Relaxed point defects in Mg3Ta4O12F2 (C2/c)

Each is one defect in a periodic cell, named by the atoms that it adds and removes. Nearby atoms may have rearranged, and its site needn't be the most stable one. Unless it was free, the lattice is the bulk crystal's, which may come from another functional.

O in place of one Ta atom (F16Mg24O97Ta31, charge -3, atomic moments summing to 1.7 μB), loosely relaxed in r2SCAN:
168
Lattice="0 -11.4129 0 0.8795 -5.7065 -10.0979 16.5997 2.8532 0.2392" pbc="T T T"
O 6.644 -10.791 -9.97
O 6.619 -5.111 -9.98
O 11.483 -12.097 -9.918
O 11.485 -6.385 -9.92
O 16.063 -12.027 -9.627
O 16.078 -6.316 -9.613
O 16.332 -9.224 -9.514
O 16.319 -3.51 -9.51
O 4.315 -14.974 -9.411
O 4.494 -12.109 -9.373
O 4.469 -6.425 -9.375
O 4.282 -9.263 -9.334
Mg 10.317 -10.562 -9.195
Mg 10.308 -4.848 -9.195
F 9.007 -14.839 -9.035
Ta 12.572 -13.269 -9.049
F 9.016 -9.141 -9.042
Ta 12.561 -7.567 -9.048
Ta 15.124 -4.696 -8.852
Mg 0.826 -16.227 -8.824
Mg 0.858 -10.496 -8.835
Ta 15.137 -10.405 -8.848
Ta 3.059 -7.517 -8.576
Ta 2.934 -13.396 -8.468
F 9.169 -12.008 -8.408
Ta 5.57 -10.456 -8.407
F 9.195 -6.315 -8.421
Ta 5.542 -4.702 -8.358
Mg 7.797 -7.719 -8.258
Mg 7.773 -13.409 -8.231
O 13.672 -9.291 -8.075
O 13.832 -6.433 -8.053
O 13.681 -3.579 -8.074
O 1.85 -14.776 -8.039
O 13.849 -12.154 -8.05
O 1.821 -12.015 -7.927
O 1.795 -6.377 -7.903
O 2.03 -9.134 -7.797
O 11.538 -13.651 -7.464
O 6.674 -9.264 -7.549
O 11.533 -7.951 -7.463
O 6.507 -6.364 -7.469
O 6.69 -3.539 -7.512
O 6.431 -12.007 -7.42
O 11.26 -10.745 -7.388
O 11.26 -5.032 -7.386
O 15.835 -10.798 -7.088
O 15.853 -5.113 -7.104
O 16.082 -7.898 -7.01
O 4.364 -5.179 -6.965
O 4.144 -13.475 -6.916
O 16.112 -2.216 -6.942
O 4.244 -10.689 -6.829
O 4.08 -7.886 -6.839
Mg 10.079 -12.271 -6.665
Mg 10.08 -6.573 -6.67
F 8.789 -13.7 -6.506
Ta 12.347 -9.567 -6.525
F 8.798 -8.014 -6.522
Ta 12.346 -3.853 -6.525
Ta 14.924 -12.418 -6.307
Mg 0.586 -12.286 -6.344
Ta 14.9 -6.726 -6.308
Ta 2.832 -9.563 -6.089
Mg 17.144 -3.868 -6.123
Ta 5.326 -12.435 -5.87
F 8.935 -10.818 -5.882
Ta 5.365 -6.627 -5.94
F 8.944 -5.119 -5.883
O 2.42 -4.283 -5.886
Mg 7.528 -9.402 -5.718
Mg 7.55 -3.712 -5.712
O 13.619 -10.69 -5.516
O 13.451 -7.838 -5.548
O 13.634 -4.972 -5.529
O 13.463 -2.125 -5.545
O 1.564 -10.69 -5.417
O 1.595 -5.052 -5.353
O 1.826 -7.918 -5.3
O 1.63 -13.505 -5.227
O 6.448 -7.836 -5.018
O 6.461 -2.163 -4.992
O 11.03 -12.087 -4.862
O 6.167 -10.77 -4.923
O 11.314 -9.177 -4.939
O 11.036 -6.381 -4.868
O 6.174 -5.062 -4.928
O 11.318 -3.471 -4.939
O 15.652 -6.298 -4.576
O 15.837 -9.173 -4.464
O 15.918 -3.496 -4.461
O 15.642 -0.611 -4.549
O 4.009 -12.081 -4.346
O 3.84 -9.252 -4.331
O 4.009 -6.391 -4.316
Mg 9.847 -10.54 -4.148
Mg 9.863 -4.844 -4.145
F 8.547 -9.117 -3.986
Ta 12.121 -7.558 -4.003
O 3.902 -3.431 -4.009
F 8.573 -3.413 -3.99
Ta 12.127 -1.848 -4.007
Mg 0.433 -10.555 -3.751
Ta 14.693 -10.386 -3.782
Ta 14.712 -4.684 -3.788
Ta 2.563 -1.906 -3.701
Ta 2.619 -7.536 -3.564
F 8.716 -6.288 -3.357
Mg 16.91 -1.894 -3.439
F 8.716 -0.585 -3.355
Ta 5.122 -10.422 -3.349
Ta 5.114 -4.676 -3.344
Mg 7.295 -7.672 -3.198
Mg 7.332 -1.998 -3.186
O 13.234 -9.279 -3.018
O 13.407 -6.428 -3.017
O 13.247 -3.578 -3.028
O 13.396 -0.726 -2.997
O 1.377 -6.344 -2.921
O 1.411 -12.094 -2.844
O 1.603 -9.147 -2.78
O 1.559 -3.459 -2.737
O 6.232 -9.255 -2.481
O 6.288 -3.568 -2.46
O 11.09 -7.942 -2.417
O 5.938 -6.329 -2.363
O 11.099 -2.238 -2.419
O 5.943 -0.627 -2.424
O 10.81 -10.732 -2.347
O 10.819 -5.037 -2.345
O 15.434 -5.103 -2.047
O 15.425 0.598 -2.04
O 15.661 -7.914 -1.937
O 15.631 -2.224 -1.913
O 3.806 -10.671 -1.799
O 3.66 -7.852 -1.848
O 3.795 -4.999 -1.745
O 3.594 -2.124 -1.675
Mg 9.638 -6.581 -1.624
Mg 9.65 -0.862 -1.624
Ta 11.897 -9.558 -1.48
F 8.329 -7.999 -1.469
Ta 11.905 -3.857 -1.484
F 8.355 -2.283 -1.457
Ta 14.473 -6.724 -1.275
Ta 14.456 -1.011 -1.255
Mg 0.218 -0.911 -1.264
Mg 0.219 -6.6 -1.237
Ta 2.362 -9.531 -1.019
Ta 2.407 -3.813 -1.034
Ta 4.882 -6.714 -0.781
F 8.518 -5.131 -0.831
Ta 4.914 -1.001 -0.818
F 8.506 0.585 -0.836
Mg 7.098 -9.438 -0.658
Mg 7.132 -3.734 -0.671
O 13.017 -7.843 -0.504
O 13.181 -4.981 -0.489
O 13.015 -2.135 -0.494
O 13.179 0.72 -0.485
O 1.148 -10.733 -0.364
O 1.146 -4.982 -0.378
O 1.46 -7.902 -0.314
O 1.366 -2.232 -0.179
O 6.027 -2.183 0.032
O 10.876 -9.183 0.111
O 6.017 -7.883 0.062
O 10.875 -3.478 0.104

O in place of one Ta atom (F16Mg24O97Ta31, charge -5), loosely relaxed in r2SCAN:
168
Lattice="0 -11.4129 0 0.8795 -5.7065 -10.0979 16.5997 2.8532 0.2392" pbc="T T T"
O 6.646 -10.788 -9.982
O 11.476 -12.09 -9.922
O 11.482 -6.372 -9.922
O 16.052 -12.017 -9.627
O 16.065 -6.295 -9.594
O 16.292 -3.482 -9.563
O 16.279 -9.199 -9.453
O 4.329 -14.956 -9.432
O 4.506 -12.098 -9.372
O 4.294 -9.264 -9.356
O 4.478 -6.415 -9.398
Mg 10.313 -10.548 -9.204
Mg 10.3 -4.835 -9.204
F 9.023 -14.812 -9.063
Ta 12.564 -13.263 -9.051
F 9.018 -9.131 -9.065
Ta 12.558 -7.549 -9.042
Mg 0.859 -16.217 -8.848
Mg 0.879 -10.488 -8.782
Ta 15.105 -10.421 -8.829
Ta 15.144 -4.667 -8.836
Ta 3.079 -7.541 -8.61
Ta 2.939 -13.461 -8.43
F 9.176 -11.995 -8.418
Ta 5.565 -10.468 -8.426
F 9.205 -6.31 -8.436
Ta 5.567 -4.685 -8.393
Mg 7.761 -13.39 -8.258
Mg 7.781 -7.714 -8.28
O 13.655 -9.283 -8.07
O 1.742 -6.439 -8.104
O 13.667 -3.567 -8.076
O 1.855 -14.809 -7.997
O 13.832 -12.147 -8.045
O 13.825 -6.421 -8.046
O 1.811 -12.055 -7.934
O 2.055 -9.153 -7.806
O 6.687 -9.271 -7.575
O 11.528 -13.641 -7.466
O 11.528 -7.938 -7.46
O 6.531 -6.356 -7.507
O 6.731 -3.529 -7.542
O 6.454 -12.001 -7.424
O 11.256 -10.731 -7.392
O 11.257 -5.021 -7.393
O 15.814 -10.799 -7.077
O 15.856 -5.081 -7.091
O 16.082 -7.881 -6.988
O 4.436 -5.131 -6.989
O 16.078 -2.22 -6.989
O 4.182 -13.478 -6.905
O 4.078 -7.861 -6.853
O 4.26 -10.682 -6.835
Mg 10.076 -12.259 -6.672
Mg 10.071 -6.564 -6.68
F 8.827 -8.028 -6.555
F 8.805 -13.692 -6.526
Ta 12.343 -9.557 -6.518
Ta 12.342 -3.843 -6.524
Ta 14.939 -12.43 -6.291
Mg 0.605 -12.314 -6.346
Ta 14.912 -6.692 -6.302
Mg 0.707 -6.566 -6.343
Ta 2.826 -9.56 -6.067
Ta 5.353 -6.598 -5.964
Ta 5.333 -12.414 -5.873
F 8.938 -10.812 -5.888
O 2.095 -5.283 -5.898
F 8.958 -5.102 -5.895
Mg 7.516 -9.388 -5.739
Mg 7.549 -3.692 -5.731
O 13.446 -7.824 -5.551
O 13.605 -10.682 -5.513
O 13.617 -4.963 -5.524
O 13.446 -2.119 -5.547
O 1.575 -10.739 -5.44
O 1.623 -13.563 -5.264
O 1.767 -8.01 -5.33
O 6.509 -7.797 -5.079
O 6.488 -2.137 -5.003
O 11.026 -12.08 -4.865
O 6.17 -10.752 -4.925
O 11.305 -9.173 -4.937
O 11.032 -6.375 -4.873
O 6.219 -5.032 -4.948
O 11.309 -3.464 -4.941
O 15.631 -6.294 -4.557
O 15.835 -9.178 -4.472
O 1.853 -5.595 -4.524
O 15.862 -3.472 -4.463
O 15.629 -0.619 -4.535
O 4.001 -12.084 -4.363
O 3.841 -9.234 -4.35
O 4.186 -6.449 -4.287
Mg 9.858 -4.835 -4.151
Mg 9.837 -10.536 -4.149
F 8.553 -9.112 -3.997
Ta 12.119 -7.553 -4.007
O 3.923 -3.434 -4.025
F 8.592 -3.392 -4.005
Ta 12.122 -1.841 -4.003
Mg 0.482 -10.554 -3.761
Ta 14.701 -10.39 -3.783
Ta 14.709 -4.677 -3.779
Ta 2.557 -1.967 -3.755
Ta 2.508 -7.314 -3.656
Mg 0.352 -4.834 -3.605
Ta 5.086 -10.393 -3.366
F 8.726 -6.283 -3.369
Ta 5.12 -4.694 -3.384
F 8.718 -0.582 -3.357
Mg 7.267 -7.65 -3.23
Mg 7.312 -1.994 -3.188
O 13.228 -9.277 -3.021
O 13.384 -6.434 -3.007
O 13.223 -3.57 -3.026
O 13.38 -0.718 -2.991
O 1.418 -12.12 -2.886
O 1.595 -9.12 -2.824
O 1.534 -3.451 -2.714
O 1.253 -6.486 -2.585
O 6.223 -9.236 -2.508
O 6.302 -3.578 -2.484
O 5.939 -0.618 -2.451
O 11.083 -7.938 -2.421
O 11.086 -2.227 -2.418
O 10.809 -10.727 -2.349
O 5.981 -6.307 -2.337
O 10.811 -5.026 -2.346
O 15.656 -7.908 -1.967
O 15.378 -5.097 -2.019
O 15.412 0.61 -2.034
O 3.624 -7.8 -1.876
O 15.59 -2.22 -1.875
O 3.807 -10.662 -1.813
O 3.789 -5.012 -1.775
O 3.606 -2.144 -1.685
Mg 9.628 -6.578 -1.633
Mg 9.643 -0.856 -1.627
Ta 11.897 -9.551 -1.481
F 8.332 -7.998 -1.493
Ta 11.897 -3.847 -1.48
F 8.359 -2.28 -1.466
Ta 14.477 -6.732 -1.281
Mg 0.272 -0.897 -1.28
Ta 14.447 -0.985 -1.236
Ta 2.352 -9.461 -1.094
Mg 0.16 -6.614 -1.064
Ta 2.398 -3.836 -1.045
F 8.513 0.601 -0.85
Ta 4.852 -6.724 -0.813
F 8.525 -5.122 -0.84
Ta 4.905 -0.997 -0.848
Mg 7.08 -9.427 -0.686
Mg 7.103 -3.745 -0.689
O 13.002 -7.836 -0.506
O 13.15 -4.976 -0.474
O 12.998 -2.121 -0.488
O 13.164 0.736 -0.472
O 1.142 -10.683 -0.429
O 1.438 -7.922 -0.254
O 1.12 -4.952 -0.322
O 1.385 -2.244 -0.225
O 6.01 -7.884 0.041
O 6.034 -2.175 0.002
O 10.866 -9.174 0.106
O 10.864 -3.462 0.107
O 5.768 0.594 0.078

O in place of one Ta atom (F16Mg24O97Ta31, charge -2, atomic moments summing to 0.9 μB), loosely relaxed in r2SCAN:
168
Lattice="0 -11.4129 0 0.8795 -5.7065 -10.0979 16.5997 2.8532 0.2392" pbc="T T T"
O 6.608 -10.789 -9.961
O 11.472 -12.091 -9.923
O 11.484 -6.384 -9.925
O 6.747 -4.933 -9.809
O 16.077 -12.019 -9.615
O 16.087 -6.311 -9.614
O 4.184 -14.787 -9.494
O 16.29 -9.197 -9.518
O 16.315 -3.508 -9.51
O 4.441 -12.084 -9.359
O 4.288 -9.285 -9.361
O 4.402 -6.479 -9.428
Mg 10.328 -10.544 -9.208
Mg 10.332 -4.847 -9.193
F 9.109 -14.743 -9.09
Ta 12.559 -13.265 -9.052
F 9.004 -9.138 -9.072
Ta 12.57 -7.556 -9.052
Mg 0.812 -16.215 -8.827
Mg 0.822 -10.536 -8.816
Ta 15.123 -10.4 -8.839
Ta 15.129 -4.694 -8.831
Ta 3.029 -13.33 -8.666
Ta 3.049 -7.529 -8.582
O 6.153 -4.611 -8.57
F 9.159 -11.96 -8.402
Ta 5.562 -10.44 -8.387
F 9.2 -6.308 -8.416
Mg 7.815 -13.351 -8.331
Mg 7.849 -7.754 -8.247
O 13.833 -12.136 -8.052
O 13.671 -9.284 -8.074
O 13.848 -6.431 -8.054
O 13.675 -3.572 -8.071
O 1.81 -12.111 -7.949
O 1.794 -6.377 -7.922
O 2.037 -14.893 -7.816
O 2.042 -9.185 -7.811
O 6.83 -3.74 -7.836
O 11.519 -13.649 -7.468
O 6.368 -12.096 -7.458
O 6.714 -9.329 -7.524
O 11.539 -7.943 -7.468
O 11.244 -10.74 -7.384
O 11.263 -5.031 -7.387
O 6.592 -6.577 -7.325
O 15.861 -10.805 -7.094
O 15.866 -5.098 -7.088
O 16.101 -7.907 -6.982
O 16.087 -2.198 -6.991
O 4.072 -7.897 -6.873
O 4.055 -13.574 -6.824
O 4.25 -10.717 -6.814
Mg 10.059 -12.288 -6.662
Mg 10.098 -6.583 -6.668
F 8.673 -13.737 -6.589
O 4.157 -5.135 -6.591
Ta 12.338 -9.564 -6.527
F 8.837 -8.05 -6.502
Ta 12.346 -3.85 -6.525
Ta 14.905 -12.419 -6.312
Mg 0.613 -12.323 -6.322
Ta 14.913 -6.719 -6.307
Mg 0.593 -6.593 -6.295
Ta 2.814 -9.558 -6.077
Ta 2.862 -3.922 -6.103
Ta 5.414 -6.67 -5.991
Ta 5.32 -12.43 -5.865
F 8.906 -10.845 -5.866
F 8.956 -5.122 -5.897
Mg 7.541 -9.386 -5.684
Mg 7.544 -3.792 -5.722
O 13.622 -10.684 -5.528
O 13.46 -7.837 -5.548
O 13.62 -4.983 -5.53
O 13.452 -2.124 -5.548
O 1.597 -10.745 -5.405
O 1.554 -5.009 -5.394
O 1.802 -13.635 -5.262
O 1.828 -7.949 -5.306
O 6.431 -2.223 -5.052
O 11.015 -12.094 -4.868
O 6.177 -10.831 -4.894
O 11.312 -9.177 -4.94
O 6.369 -7.902 -4.935
O 11.038 -6.378 -4.864
O 6.199 -5.091 -4.905
O 11.309 -3.462 -4.944
O 15.651 -6.309 -4.566
O 15.64 -0.599 -4.566
O 15.891 -9.205 -4.46
O 15.87 -3.505 -4.465
O 4.034 -12.143 -4.282
O 3.845 -9.301 -4.317
O 3.832 -3.555 -4.292
O 4.016 -6.425 -4.188
Mg 9.879 -4.825 -4.154
Mg 9.858 -10.544 -4.148
F 8.55 -9.12 -3.969
Ta 12.127 -7.557 -4.006
F 8.545 -3.411 -4.014
Ta 12.123 -1.84 -4.002
Mg 0.398 -10.49 -3.763
Ta 14.696 -10.388 -3.791
Mg 0.367 -4.784 -3.787
Ta 14.682 -4.693 -3.792
Ta 2.574 -1.861 -3.574
Ta 2.578 -7.538 -3.549
F 8.713 -6.261 -3.375
Ta 5.107 -4.745 -3.363
F 8.695 -0.583 -3.355
Ta 5.148 -10.404 -3.316
Mg 7.314 -7.657 -3.215
Mg 7.308 -1.988 -3.197
O 13.241 -9.276 -3.024
O 13.402 -6.428 -3.008
O 13.235 -3.565 -3.029
O 13.396 -0.712 -3.004
O 1.386 -12.076 -2.864
O 1.353 -6.352 -2.886
O 1.61 -9.147 -2.765
O 1.6 -3.451 -2.74
O 6.205 -3.55 -2.492
O 6.245 -9.237 -2.441
O 11.097 -7.94 -2.418
O 5.954 -6.309 -2.354
O 10.819 -5.015 -2.351
O 11.089 -2.229 -2.419
O 10.806 -10.731 -2.344
O 5.948 -0.576 -2.321
O 15.411 -5.095 -2.046
O 15.431 0.614 -2.045
O 15.659 -7.903 -1.939
O 15.651 -2.183 -1.949
O 3.623 -7.831 -1.812
O 3.793 -4.983 -1.756
O 3.651 -2.149 -1.777
O 3.835 -10.691 -1.748
Mg 9.668 -6.543 -1.646
Mg 9.643 -0.866 -1.626
Ta 11.907 -9.56 -1.484
F 8.356 -7.946 -1.503
Ta 11.91 -3.845 -1.48
F 8.318 -2.286 -1.478
Ta 14.467 -6.718 -1.263
Mg 0.114 -6.602 -1.279
Ta 14.466 -0.998 -1.26
Mg 0.162 -0.897 -1.245
Ta 2.384 -9.554 -0.965
Ta 2.356 -3.864 -1.001
Ta 4.875 -6.708 -0.811
F 8.497 -5.119 -0.844
Ta 4.814 -0.997 -0.76
F 8.495 0.592 -0.827
Mg 7.221 -9.33 -0.688
Mg 7.105 -3.715 -0.692
O 13.017 -7.835 -0.499
O 13.177 -4.982 -0.483
O 13.018 -2.128 -0.504
O 13.186 0.725 -0.482
O 1.132 -5.048 -0.362
O 1.138 -10.751 -0.341
O 1.268 -7.919 -0.273
O 1.368 -2.271 -0.224
O 6.04 -7.84 0.02
O 10.884 -9.181 0.106
O 10.875 -3.467 0.105
O 6.003 -2.128 0.053

O in place of one Ta atom (F16Mg24O97Ta31, charge -4, atomic moments summing to 0.8 μB), loosely relaxed in r2SCAN:
168
Lattice="0 -11.4129 0 0.8795 -5.7065 -10.0979 16.5997 2.8532 0.2392" pbc="T T T"
O 6.657 -10.794 -9.972
O 6.639 -5.114 -9.987
O 11.48 -12.096 -9.921
O 11.488 -6.378 -9.922
O 16.053 -12.027 -9.62
O 16.078 -6.308 -9.606
O 16.33 -9.22 -9.51
O 16.323 -3.507 -9.523
O 4.325 -14.966 -9.412
O 4.506 -12.098 -9.38
O 4.479 -6.416 -9.372
O 4.294 -9.263 -9.331
Mg 10.319 -10.56 -9.198
Mg 10.309 -4.844 -9.197
F 9.016 -14.832 -9.04
Ta 12.569 -13.266 -9.048
F 9.021 -9.141 -9.046
Ta 12.567 -7.556 -9.048
Mg 0.852 -16.232 -8.793
Mg 0.869 -10.485 -8.834
Ta 15.136 -10.404 -8.847
Ta 15.137 -4.684 -8.838
Ta 3.069 -7.523 -8.575
Ta 2.932 -13.389 -8.467
F 9.172 -12.006 -8.409
Ta 5.578 -10.463 -8.411
F 9.204 -6.318 -8.426
Ta 5.558 -4.696 -8.365
Mg 7.801 -7.723 -8.262
Mg 7.773 -13.404 -8.233
O 1.812 -14.722 -8.085
O 13.669 -9.282 -8.078
O 13.834 -6.424 -8.051
O 13.673 -3.575 -8.075
O 13.831 -12.141 -8.049
O 1.83 -11.993 -7.927
O 1.78 -6.412 -7.936
O 2.045 -9.143 -7.797
O 6.687 -9.269 -7.552
O 11.531 -13.647 -7.465
O 11.533 -7.939 -7.464
O 6.53 -6.372 -7.475
O 6.713 -3.538 -7.517
O 6.442 -12.008 -7.419
O 11.256 -10.737 -7.39
O 11.256 -5.025 -7.387
O 15.821 -10.788 -7.086
O 15.857 -5.095 -7.088
O 16.081 -7.887 -7.015
O 4.42 -5.166 -6.965
O 16.068 -2.217 -6.988
O 4.155 -13.472 -6.923
O 4.26 -10.689 -6.829
O 4.086 -7.881 -6.834
Mg 10.081 -12.266 -6.665
Mg 10.08 -6.57 -6.671
F 8.796 -13.694 -6.505
Ta 12.345 -9.559 -6.528
F 8.81 -8.017 -6.525
Ta 12.344 -3.848 -6.522
Mg 0.585 -12.279 -6.36
Ta 14.925 -12.418 -6.305
Mg 0.591 -6.651 -6.314
Ta 14.906 -6.713 -6.302
Ta 2.836 -9.57 -6.086
Ta 5.371 -6.615 -5.951
O 2.323 -4.516 -5.985
Ta 5.321 -12.437 -5.873
F 8.936 -10.815 -5.882
F 8.948 -5.115 -5.884
Mg 7.523 -9.399 -5.718
Mg 7.549 -3.709 -5.711
O 13.606 -10.678 -5.517
O 13.446 -7.833 -5.55
O 13.614 -4.981 -5.529
O 13.448 -2.121 -5.548
O 1.563 -10.696 -5.421
O 1.825 -7.961 -5.295
O 1.416 -5.184 -5.267
O 1.61 -13.476 -5.238
O 6.461 -7.828 -5.025
O 6.468 -2.16 -4.995
O 11.027 -12.085 -4.86
O 6.175 -10.772 -4.92
O 11.307 -9.175 -4.942
O 11.032 -6.382 -4.865
O 6.19 -5.06 -4.925
O 11.311 -3.469 -4.938
O 15.642 -6.307 -4.567
O 15.829 -9.163 -4.466
O 15.617 -0.598 -4.548
O 4.009 -12.079 -4.353
O 15.842 -3.502 -4.437
O 3.849 -9.256 -4.332
O 4.03 -6.394 -4.307
Mg 9.845 -10.541 -4.146
Mg 9.862 -4.844 -4.145
F 8.552 -9.117 -3.986
Ta 12.116 -7.563 -4.001
O 3.928 -3.409 -3.994
F 8.58 -3.409 -3.991
Ta 12.124 -1.847 -4.002
Ta 14.696 -10.385 -3.786
Ta 14.685 -4.703 -3.773
Mg 0.455 -10.568 -3.746
Mg 0.361 -4.752 -3.694
Ta 2.552 -1.931 -3.734
Ta 2.612 -7.515 -3.581
Ta 5.118 -10.425 -3.351
F 8.719 -6.29 -3.358
Ta 5.109 -4.674 -3.355
F 8.715 -0.587 -3.355
Mg 7.287 -7.669 -3.202
Mg 7.324 -2.002 -3.185
O 13.225 -9.28 -3.018
O 13.394 -6.443 -3.003
O 13.224 -3.577 -3.02
O 13.388 -0.726 -2.99
O 1.367 -6.381 -2.866
O 1.423 -12.102 -2.842
O 1.615 -9.154 -2.783
O 1.564 -3.449 -2.721
O 6.237 -9.259 -2.486
O 6.299 -3.578 -2.463
O 11.084 -7.945 -2.415
O 5.952 -6.328 -2.358
O 11.089 -2.234 -2.416
O 5.945 -0.633 -2.428
O 10.81 -10.732 -2.346
O 10.812 -5.034 -2.342
O 15.419 -5.107 -2.029
O 15.42 0.607 -2.039
O 3.673 -7.854 -1.863
O 15.667 -7.915 -1.938
O 15.643 -2.207 -1.911
O 3.815 -10.673 -1.793
O 3.802 -5.005 -1.748
O 3.605 -2.131 -1.657
Mg 9.636 -6.584 -1.626
Mg 9.648 -0.861 -1.624
Ta 11.899 -9.561 -1.475
F 8.33 -7.999 -1.472
Ta 11.896 -3.855 -1.478
F 8.356 -2.282 -1.457
Ta 14.479 -6.731 -1.267
Ta 14.465 -1.003 -1.254
Mg 0.243 -0.906 -1.26
Mg 0.221 -6.594 -1.223
Ta 2.367 -9.519 -1.023
Ta 2.42 -3.811 -1.034
Ta 4.883 -6.718 -0.792
F 8.522 -5.13 -0.833
Ta 4.916 -1.003 -0.819
F 8.51 0.589 -0.839
Mg 7.095 -9.438 -0.662
Mg 7.126 -3.739 -0.674
O 13.012 -7.846 -0.501
O 13.169 -4.979 -0.483
O 13.016 -2.131 -0.493
O 13.179 0.727 -0.477
O 1.151 -10.719 -0.36
O 1.15 -4.971 -0.372
O 1.479 -7.888 -0.327
O 1.377 -2.234 -0.181
O 6.036 -2.184 0.03
O 10.871 -9.181 0.11
O 6.022 -7.883 0.06
O 10.869 -3.468 0.109

Mg in place of one F atom (F15Mg25O96Ta32, charge +1, atomic moments summing to 1.1 μB), loosely relaxed in r2SCAN:
168
Lattice="0 -11.4129 0 0.8795 -5.7065 -10.0979 16.5997 2.8532 0.2392" pbc="T T T"
O 6.594 -5.127 -9.951
O 11.425 -12.238 -9.907
O 6.613 -10.817 -9.935
O 16.111 -6.324 -9.657
O 16.093 -12.006 -9.62
Mg 10.063 -13.627 -9.466
O 16.338 -9.2 -9.516
O 16.348 -3.504 -9.526
O 4.293 -14.994 -9.367
O 4.469 -12.142 -9.35
O 4.282 -9.274 -9.379
O 4.455 -6.437 -9.361
Mg 10.428 -10.52 -9.24
Mg 10.382 -5.046 -9.204
F 8.991 -9.2 -9.018
Ta 12.607 -7.589 -9.043
Ta 12.774 -13.311 -8.946
Ta 15.186 -4.736 -8.871
Mg 0.77 -10.503 -8.837
Ta 15.149 -10.389 -8.843
Ta 3.012 -13.251 -8.593
Mg 17.367 -13.348 -8.606
Ta 3.001 -7.549 -8.599
F 9.114 -12.165 -8.516
Ta 5.546 -10.393 -8.372
F 9.15 -6.336 -8.397
Ta 5.538 -4.749 -8.373
Mg 7.808 -7.738 -8.229
O 13.702 -3.609 -8.188
Mg 7.539 -13.34 -8.112
O 13.68 -9.285 -8.079
O 13.864 -6.43 -8.077
O 13.87 -12.065 -8.018
O 1.814 -12.064 -7.922
O 1.81 -6.354 -7.929
O 2.048 -14.867 -7.811
O 2.032 -9.156 -7.813
O 11.304 -13.65 -7.601
O 6.645 -9.236 -7.501
O 11.539 -7.962 -7.479
O 6.658 -3.584 -7.515
O 6.338 -11.987 -7.392
O 11.22 -10.746 -7.395
O 6.373 -6.348 -7.433
O 11.27 -5.048 -7.415
O 15.898 -10.788 -7.095
O 15.89 -5.093 -7.11
O 16.098 -7.879 -6.988
O 16.104 -2.176 -6.993
O 4.065 -13.542 -6.842
O 4.214 -10.681 -6.828
O 4.057 -7.84 -6.849
O 4.226 -5 -6.826
Mg 10.114 -6.586 -6.651
Mg 10.076 -12.273 -6.623
Ta 12.339 -3.784 -6.63
F 8.688 -13.664 -6.522
Ta 12.335 -9.578 -6.531
F 8.766 -7.998 -6.492
Ta 14.948 -12.388 -6.267
Ta 14.886 -6.701 -6.31
Ta 2.784 -9.555 -6.068
Mg 17.143 -9.442 -6.069
Ta 2.795 -3.86 -6.069
Mg 17.146 -3.751 -6.078
F 8.904 -10.836 -5.88
F 8.936 -5.127 -5.889
Ta 5.301 -12.403 -5.807
Ta 5.345 -6.722 -5.845
Mg 7.577 -9.419 -5.693
Mg 7.568 -3.747 -5.698
O 13.459 -7.849 -5.56
O 13.636 -4.961 -5.554
O 13.442 -2.097 -5.625
O 13.639 -10.688 -5.533
O 1.588 -10.744 -5.394
O 1.593 -5.043 -5.401
O 1.824 -13.654 -5.287
O 1.822 -7.94 -5.279
O 11.312 -9.179 -4.954
O 6.438 -7.887 -4.974
O 11.326 -3.439 -4.961
O 6.418 -2.178 -4.997
O 11.026 -12.064 -4.864
O 6.15 -10.791 -4.894
O 11.033 -6.386 -4.863
O 6.16 -5.102 -4.908
O 15.659 -6.303 -4.581
O 15.878 -9.205 -4.458
O 15.885 -3.488 -4.478
O 15.682 -0.589 -4.549
O 4 -12.112 -4.28
O 3.849 -9.271 -4.32
O 4.022 -6.425 -4.294
O 3.851 -3.569 -4.323
Mg 9.926 -4.798 -4.191
Mg 9.888 -10.53 -4.137
Ta 12.137 -7.555 -4.017
F 8.547 -3.422 -3.992
Ta 12.117 -1.861 -4.043
F 8.546 -9.12 -3.943
Ta 14.665 -10.373 -3.778
Mg 0.338 -4.807 -3.786
Ta 14.672 -4.681 -3.831
Mg 16.924 -7.636 -3.549
Ta 2.578 -7.546 -3.539
Ta 2.557 -1.847 -3.541
F 8.703 -0.566 -3.351
Ta 5.123 -10.392 -3.318
F 8.731 -6.289 -3.344
Ta 5.126 -4.706 -3.327
Mg 7.374 -7.67 -3.182
Mg 7.366 -1.987 -3.191
O 13.226 -9.273 -3.022
O 13.408 -6.415 -3.026
O 13.273 -3.535 -3.037
O 13.425 -0.715 -3.041
O 1.368 -12.065 -2.876
O 1.382 -6.357 -2.87
O 1.611 -9.159 -2.757
O 1.601 -3.461 -2.762
O 6.242 -9.212 -2.467
O 6.225 -3.534 -2.468
O 11.096 -7.937 -2.431
O 5.964 -6.321 -2.367
O 10.865 -4.979 -2.396
O 11.118 -2.219 -2.433
O 5.947 -0.601 -2.378
O 10.804 -10.72 -2.332
O 15.434 -5.093 -2.07
O 15.434 0.615 -2.05
O 15.666 -7.895 -1.948
O 15.676 -2.193 -1.947
O 3.805 -10.689 -1.776
O 3.645 -7.839 -1.789
O 3.807 -4.997 -1.771
O 3.626 -2.145 -1.806
Mg 9.802 -6.484 -1.717
Mg 9.696 -0.896 -1.661
Ta 11.894 -9.55 -1.461
Ta 11.958 -3.827 -1.497
F 8.331 -2.282 -1.459
Ta 14.468 -6.698 -1.288
Ta 14.458 -1.013 -1.311
Mg 0.11 -0.897 -1.274
F 8.425 -7.93 -1.247
Ta 2.36 -9.57 -1.016
Ta 2.354 -3.874 -1.023
Mg 16.705 -3.768 -1.037
Ta 4.925 -6.714 -0.794
F 8.548 -5.135 -0.841
Ta 4.908 -1.035 -0.81
F 8.476 0.583 -0.79
Mg 7.023 -9.544 -0.684
Mg 7.169 -3.74 -0.668
O 13.032 -7.833 -0.531
O 13.201 -4.983 -0.485
O 13.047 -2.146 -0.509
O 13.18 0.722 -0.504
O 1.16 -10.756 -0.352
O 1.161 -5.06 -0.349
O 1.388 -7.954 -0.236
O 1.381 -2.253 -0.244
O 10.775 -9.176 0.1
O 6.028 -7.91 0.08
O 10.91 -3.495 0.089
O 6.004 -2.204 0.055
O 10.621 -0.755 0.135
